Relaxed structures from a DFT study of the reaction 2 As (top layer) → As2(g) + a dimer vacancy (desorption of a group V dimer) at the two atoms of one dimer (bare As and bare As) on clean Ge(001)-2×1, with its top layer of As

They can include metastable forms and reference structures, such as a clean host or a free molecule. Learned potentials proposed many of the starting structures, and made any amorphous part.

A slab (As16Ge96H32), relaxed in r2SCAN+rVV10 with the first 64 atoms held:
144
Lattice="16.001 0 0 0 16.001 0 0 0 22.5" pbc="T T F"
H 2 0.829 6
H 6 0.829 6
H 10.001 0.829 6
H 14.001 0.829 6
H 2 3.171 6
H 6 3.171 6
H 10.001 3.171 6
H 14.001 3.171 6
H 2 4.829 6
H 6 4.829 6
H 10.001 4.829 6
H 14.001 4.829 6
H 2 7.171 6
H 6 7.171 6
H 10.001 7.171 6
H 14.001 7.171 6
H 2 8.83 6
H 6 8.83 6
H 10.001 8.83 6
H 14.001 8.83 6
H 2 11.172 6
H 6 11.172 6
H 10.001 11.172 6
H 14.001 11.172 6
H 2 12.83 6
H 6 12.83 6
H 10.001 12.83 6
H 14.001 12.83 6
H 2 15.172 6
H 6 15.172 6
H 10.001 15.172 6
H 14.001 15.172 6
Ge 2 2 7
Ge 6 2 7
Ge 10.001 2 7
Ge 14.001 2 7
Ge 2 6 7
Ge 6 6 7
Ge 10.001 6 7
Ge 14.001 6 7
Ge 2 10.001 7
Ge 6 10.001 7
Ge 10.001 10.001 7
Ge 14.001 10.001 7
Ge 2 14.001 7
Ge 6 14.001 7
Ge 10.001 14.001 7
Ge 14.001 14.001 7
Ge 0 2 8.414
Ge 4 2 8.414
Ge 8.001 2 8.414
Ge 12.001 2 8.414
Ge 0 6 8.414
Ge 4 6 8.414
Ge 8.001 6 8.414
Ge 12.001 6 8.414
Ge 0 10.001 8.414
Ge 4 10.001 8.414
Ge 8.001 10.001 8.414
Ge 12.001 10.001 8.414
Ge 0 14.001 8.414
Ge 4 14.001 8.414
Ge 8.001 14.001 8.414
Ge 12.001 14.001 8.414
Ge 4.046 0 9.822
Ge 7.956 0 9.822
Ge 12.046 0 9.822
Ge 15.957 0 9.822
Ge 4.045 4 9.822
Ge 7.955 4 9.822
Ge 12.046 4 9.822
Ge 15.956 4 9.822
Ge 4.046 8 9.822
Ge 7.956 8.001 9.822
Ge 12.046 8 9.822
Ge 15.956 8.001 9.822
Ge 4.045 12.001 9.822
Ge 7.955 12.001 9.822
Ge 12.046 12.001 9.822
Ge 15.956 12.001 9.822
Ge 2.001 0 11.121
Ge 10.001 0 11.121
Ge 2 4 11.12
Ge 10 4 11.12
Ge 2.001 8 11.121
Ge 10.001 8.001 11.12
Ge 2 12.001 11.12
Ge 10 12.001 11.12
Ge 6 0 11.353
Ge 14.001 0 11.353
Ge 6.001 4 11.353
Ge 14.001 4 11.353
Ge 6 8 11.353
Ge 14.001 8.001 11.353
Ge 6.001 12.001 11.353
Ge 14.001 12.001 11.353
Ge 2.001 2 12.46
Ge 10.001 2 12.46
Ge 2 6 12.46
Ge 10.001 6.001 12.46
Ge 2 10.001 12.46
Ge 10.001 10.001 12.46
Ge 2 14.001 12.46
Ge 10.001 14.001 12.46
Ge 6.001 2 12.831
Ge 14.001 2 12.831
Ge 6 6 12.831
Ge 14.001 6 12.831
Ge 6.001 10.001 12.831
Ge 14.001 10.001 12.831
Ge 6 14.001 12.831
Ge 14.001 14.001 12.831
Ge 0.191 2 14.058
Ge 3.811 2 14.058
Ge 8.191 2 14.058
Ge 11.811 2.001 14.058
Ge 0.19 6.001 14.058
Ge 3.81 5.999 14.058
Ge 8.191 6.001 14.058
Ge 11.811 6 14.058
Ge 0.191 10 14.058
Ge 3.81 10.001 14.058
Ge 8.191 10 14.058
Ge 11.811 10.001 14.058
Ge 0.19 14.002 14.058
Ge 3.81 14 14.058
Ge 8.191 14.002 14.058
Ge 11.811 14 14.058
As 0.736 0.001 15.502
As 3.268 0 15.501
As 8.736 0 15.502
As 11.268 0 15.501
As 0.733 4.001 15.502
As 3.265 4 15.502
As 8.733 4.001 15.502
As 11.266 4 15.502
As 0.736 8.001 15.502
As 3.267 8 15.501
As 8.736 8.001 15.502
As 11.268 8 15.502
As 0.733 12.001 15.502
As 3.265 12 15.502
As 8.734 12.001 15.502
As 11.266 12 15.502

A slab (As16Ge96H32), relaxed in r2SCAN+rVV10 with the first 64 atoms held:
144
Lattice="16.001 0 0 0 16.001 0 0 0 25" pbc="T T F"
H 2 0.829 6
H 6 0.829 6
H 10.001 0.829 6
H 14.001 0.829 6
H 2 3.171 6
H 6 3.171 6
H 10.001 3.171 6
H 14.001 3.171 6
H 2 4.829 6
H 6 4.829 6
H 10.001 4.829 6
H 14.001 4.829 6
H 2 7.171 6
H 6 7.171 6
H 10.001 7.171 6
H 14.001 7.171 6
H 2 8.83 6
H 6 8.83 6
H 10.001 8.83 6
H 14.001 8.83 6
H 2 11.172 6
H 6 11.172 6
H 10.001 11.172 6
H 14.001 11.172 6
H 2 12.83 6
H 6 12.83 6
H 10.001 12.83 6
H 14.001 12.83 6
H 2 15.172 6
H 6 15.172 6
H 10.001 15.172 6
H 14.001 15.172 6
Ge 2 2 7
Ge 6 2 7
Ge 10.001 2 7
Ge 14.001 2 7
Ge 2 6 7
Ge 6 6 7
Ge 10.001 6 7
Ge 14.001 6 7
Ge 2 10.001 7
Ge 6 10.001 7
Ge 10.001 10.001 7
Ge 14.001 10.001 7
Ge 2 14.001 7
Ge 6 14.001 7
Ge 10.001 14.001 7
Ge 14.001 14.001 7
Ge 0 2 8.414
Ge 4 2 8.414
Ge 8.001 2 8.414
Ge 12.001 2 8.414
Ge 0 6 8.414
Ge 4 6 8.414
Ge 8.001 6 8.414
Ge 12.001 6 8.414
Ge 0 10.001 8.414
Ge 4 10.001 8.414
Ge 8.001 10.001 8.414
Ge 12.001 10.001 8.414
Ge 0 14.001 8.414
Ge 4 14.001 8.414
Ge 8.001 14.001 8.414
Ge 12.001 14.001 8.414
Ge 4.046 0 9.822
Ge 7.955 0 9.822
Ge 12.046 0 9.822
Ge 15.956 0 9.822
Ge 4.046 4 9.822
Ge 7.955 4 9.822
Ge 12.046 4 9.822
Ge 15.955 4 9.822
Ge 4.046 8 9.822
Ge 7.955 8 9.822
Ge 12.047 8.001 9.822
Ge 15.956 8 9.822
Ge 4.046 12.001 9.822
Ge 7.955 12.001 9.822
Ge 12.047 12.001 9.822
Ge 15.955 12.001 9.822
Ge 2 0 11.12
Ge 10.001 0 11.12
Ge 2 4 11.119
Ge 10.001 4 11.119
Ge 2 8 11.12
Ge 10.001 8.001 11.12
Ge 2 12.001 11.12
Ge 10.001 12.001 11.12
Ge 6.001 0 11.355
Ge 14.001 0 11.354
Ge 6.001 4 11.354
Ge 14.001 4 11.354
Ge 6.001 8.001 11.355
Ge 14.001 8.001 11.355
Ge 6.001 12.001 11.355
Ge 14.001 12.001 11.355
Ge 2 2 12.459
Ge 10.001 2 12.459
Ge 2 6 12.459
Ge 10.001 6 12.459
Ge 2 10.001 12.459
Ge 10.001 10.001 12.459
Ge 2 14.001 12.459
Ge 10.001 14.001 12.459
Ge 6 2 12.834
Ge 14.001 2 12.834
Ge 6.001 6 12.834
Ge 14.001 6 12.834
Ge 6.001 10.001 12.834
Ge 14.001 10.001 12.834
Ge 6.001 14.001 12.834
Ge 14.001 14.001 12.834
Ge 0.193 2 14.057
Ge 3.807 2 14.057
Ge 8.193 2 14.057
Ge 11.808 2 14.057
Ge 0.193 6 14.057
Ge 3.808 6 14.057
Ge 8.194 6.001 14.057
Ge 11.808 6 14.057
Ge 0.193 10 14.057
Ge 3.808 10 14.057
Ge 8.193 10.002 14.057
Ge 11.808 10.001 14.058
Ge 0.193 14.001 14.057
Ge 3.808 14 14.057
Ge 8.193 14.001 14.057
Ge 11.808 14.001 14.058
As 0.734 0 15.503
As 3.267 -0.001 15.503
As 8.735 0.001 15.504
As 11.267 0 15.504
As 0.734 4 15.503
As 3.266 4 15.503
As 8.735 4.001 15.503
As 11.267 4 15.503
As 0.734 8.001 15.503
As 3.267 8 15.503
As 8.735 8.001 15.503
As 11.267 8 15.503
As 0.734 12.001 15.504
As 3.267 12 15.503
As 8.735 12.002 15.504
As 11.267 12.001 15.504

A slab (As14Ge96H32), relaxed in r2SCAN+rVV10 with the first 64 atoms held:
142
Lattice="16.001 0 0 0 16.001 0 0 0 25" pbc="T T F"
H 2 0.829 6
H 6 0.829 6
H 10.001 0.829 6
H 14.001 0.829 6
H 2 3.171 6
H 6 3.171 6
H 10.001 3.171 6
H 14.001 3.171 6
H 2 4.829 6
H 6 4.829 6
H 10.001 4.829 6
H 14.001 4.829 6
H 2 7.171 6
H 6 7.171 6
H 10.001 7.171 6
H 14.001 7.171 6
H 2 8.83 6
H 6 8.83 6
H 10.001 8.83 6
H 14.001 8.83 6
H 2 11.172 6
H 6 11.172 6
H 10.001 11.172 6
H 14.001 11.172 6
H 2 12.83 6
H 6 12.83 6
H 10.001 12.83 6
H 14.001 12.83 6
H 2 15.172 6
H 6 15.172 6
H 10.001 15.172 6
H 14.001 15.172 6
Ge 2 2 7
Ge 6 2 7
Ge 10.001 2 7
Ge 14.001 2 7
Ge 2 6 7
Ge 6 6 7
Ge 10.001 6 7
Ge 14.001 6 7
Ge 2 10.001 7
Ge 6 10.001 7
Ge 10.001 10.001 7
Ge 14.001 10.001 7
Ge 2 14.001 7
Ge 6 14.001 7
Ge 10.001 14.001 7
Ge 14.001 14.001 7
Ge 0 2 8.414
Ge 4 2 8.414
Ge 8.001 2 8.414
Ge 12.001 2 8.414
Ge 0 6 8.414
Ge 4 6 8.414
Ge 8.001 6 8.414
Ge 12.001 6 8.414
Ge 0 10.001 8.414
Ge 4 10.001 8.414
Ge 8.001 10.001 8.414
Ge 12.001 10.001 8.414
Ge 0 14.001 8.414
Ge 4 14.001 8.414
Ge 8.001 14.001 8.414
Ge 12.001 14.001 8.414
Ge 4.043 0 9.818
Ge 7.95 0 9.817
Ge 12.051 0 9.817
Ge 15.958 0 9.818
Ge 4.038 3.995 9.809
Ge 7.964 4.006 9.833
Ge 12.036 4.005 9.832
Ge 15.964 3.995 9.809
Ge 4.052 8 9.827
Ge 7.962 8 9.839
Ge 12.038 8.001 9.839
Ge 15.949 8.001 9.827
Ge 4.038 12.007 9.809
Ge 7.965 11.995 9.833
Ge 12.036 11.996 9.832
Ge 15.964 12.006 9.809
Ge 2 0 11.117
Ge 10.001 0 11.102
Ge 2 3.997 11.113
Ge 2 8.001 11.114
Ge 2.001 12.004 11.113
Ge 10 4.04 11.168
Ge 10 8 11.166
Ge 10.001 11.961 11.168
Ge 5.994 0 11.346
Ge 14.007 0 11.346
Ge 5.988 3.984 11.329
Ge 14.012 3.983 11.328
Ge 5.988 12.017 11.329
Ge 14.013 12.018 11.328
Ge 6.004 8 11.371
Ge 13.996 8.001 11.37
Ge 10.001 2.001 12.449
Ge 2 5.998 12.449
Ge 2 10.003 12.449
Ge 10.001 13.999 12.449
Ge 2 2 12.455
Ge 2 14.001 12.455
Ge 9.998 6.045 12.582
Ge 9.995 9.956 12.582
Ge 5.994 1.997 12.825
Ge 14.008 1.997 12.826
Ge 5.982 5.963 12.817
Ge 14.023 5.965 12.816
Ge 5.98 10.037 12.817
Ge 14.021 10.037 12.816
Ge 5.994 14.004 12.825
Ge 14.007 14.005 12.825
Ge 8.188 1.964 14.041
Ge 11.814 1.964 14.042
Ge 0.198 5.99 14.045
Ge 3.804 5.991 14.044
Ge 0.197 10.011 14.044
Ge 3.803 10.011 14.045
Ge 8.188 14.037 14.041
Ge 11.814 14.036 14.041
Ge 0.195 1.999 14.055
Ge 3.806 1.999 14.055
Ge 8.11 5.882 14.103
Ge 11.891 5.876 14.095
Ge 8.108 10.118 14.104
Ge 11.889 10.125 14.094
Ge 0.195 14.003 14.055
Ge 3.806 14.002 14.055
As 0.734 0 15.502
As 3.267 0 15.502
As 8.732 0 15.504
As 11.268 0 15.503
As 8.726 3.926 15.512
As 11.273 3.927 15.511
As 0.735 3.999 15.499
As 3.266 3.999 15.499
As 0.733 8.001 15.481
As 3.266 8 15.481
As 0.734 12.002 15.499
As 3.265 12.002 15.499
As 8.725 12.075 15.511
As 11.272 12.073 15.511

A slab (As14Ge96H32), relaxed in r2SCAN+rVV10 with the first 64 atoms held:
142
Lattice="16.001 0 0 0 16.001 0 0 0 25" pbc="T T F"
H 2 0.829 6
H 6 0.829 6
H 10.001 0.829 6
H 14.001 0.829 6
H 2 3.171 6
H 6 3.171 6
H 10.001 3.171 6
H 14.001 3.171 6
H 2 4.829 6
H 6 4.829 6
H 10.001 4.829 6
H 14.001 4.829 6
H 2 7.171 6
H 6 7.171 6
H 10.001 7.171 6
H 14.001 7.171 6
H 2 8.83 6
H 6 8.83 6
H 10.001 8.83 6
H 14.001 8.83 6
H 2 11.172 6
H 6 11.172 6
H 10.001 11.172 6
H 14.001 11.172 6
H 2 12.83 6
H 6 12.83 6
H 10.001 12.83 6
H 14.001 12.83 6
H 2 15.172 6
H 6 15.172 6
H 10.001 15.172 6
H 14.001 15.172 6
Ge 2 2 7
Ge 6 2 7
Ge 10.001 2 7
Ge 14.001 2 7
Ge 2 6 7
Ge 6 6 7
Ge 10.001 6 7
Ge 14.001 6 7
Ge 2 10.001 7
Ge 6 10.001 7
Ge 10.001 10.001 7
Ge 14.001 10.001 7
Ge 2 14.001 7
Ge 6 14.001 7
Ge 10.001 14.001 7
Ge 14.001 14.001 7
Ge 0 2 8.414
Ge 4 2 8.414
Ge 8.001 2 8.414
Ge 12.001 2 8.414
Ge 0 6 8.414
Ge 4 6 8.414
Ge 8.001 6 8.414
Ge 12.001 6 8.414
Ge 0 10.001 8.414
Ge 4 10.001 8.414
Ge 8.001 10.001 8.414
Ge 12.001 10.001 8.414
Ge 0 14.001 8.414
Ge 4 14.001 8.414
Ge 8.001 14.001 8.414
Ge 12.001 14.001 8.414
Ge 4.04 0 9.815
Ge 7.945 -0.001 9.812
Ge 12.056 0.001 9.812
Ge 15.961 0 9.815
Ge 4.047 3.995 9.813
Ge 7.952 4.004 9.838
Ge 12.021 4.009 9.832
Ge 15.974 3.996 9.806
Ge 4.054 7.998 9.829
Ge 7.962 8.006 9.838
Ge 12.039 7.995 9.838
Ge 15.946 8.003 9.829
Ge 4.027 12.005 9.806
Ge 7.98 11.992 9.832
Ge 12.05 11.997 9.837
Ge 15.954 12.006 9.813
Ge 2 0 11.117
Ge 10 0 11.085
Ge 2.005 3.999 11.115
Ge 2 8 11.113
Ge 1.995 12.002 11.115
Ge 9.995 4.054 11.186
Ge 10 8 11.162
Ge 10.006 11.948 11.185
Ge 5.989 0.01 11.341
Ge 5.984 4.01 11.347
Ge 14.009 3.975 11.313
Ge 5.992 12.027 11.313
Ge 14.016 11.99 11.347
Ge 14.011 15.991 11.34
Ge 6.007 7.938 11.372
Ge 13.993 8.062 11.373
Ge 9.983 1.993 12.438
Ge 10.018 14.008 12.437
Ge 2.007 2 12.454
Ge 2.006 5.999 12.451
Ge 1.994 10.001 12.451
Ge 1.993 14.001 12.454
Ge 9.782 6.079 12.62
Ge 10.219 9.923 12.618
Ge 5.999 2.003 12.818
Ge 14.026 1.99 12.813
Ge 14.067 5.995 12.776
Ge 5.932 10.005 12.776
Ge 5.975 14.012 12.813
Ge 14.002 13.998 12.818
Ge 6.088 5.942 12.887
Ge 13.912 10.059 12.887
Ge 11.837 5.534 13.753
Ge 8.164 10.464 13.754
Ge 11.822 1.894 14.002
Ge 8.187 1.998 14.046
Ge 3.836 5.991 14.013
Ge 0.164 10.01 14.013
Ge 11.814 14.003 14.046
Ge 8.179 14.106 14.002
Ge 0.204 1.995 14.056
Ge 3.813 2.002 14.053
Ge 0.213 5.986 14.064
Ge 3.786 10.016 14.064
Ge 0.186 13.998 14.053
Ge 3.796 14.006 14.056
Ge 8.09 6.206 14.431
Ge 11.909 9.795 14.431
As 11.258 3.907 15.433
As 8.743 12.092 15.433
As 3.266 0.004 15.501
As 8.732 0.022 15.503
As 8.727 3.944 15.495
As 0.744 3.99 15.508
As 3.274 4.009 15.484
As 0.734 8.015 15.473
As 3.266 7.986 15.473
As 0.726 11.992 15.485
As 3.256 12.01 15.508
As 11.273 12.057 15.496
As 0.733 15.997 15.501
As 11.268 15.978 15.503
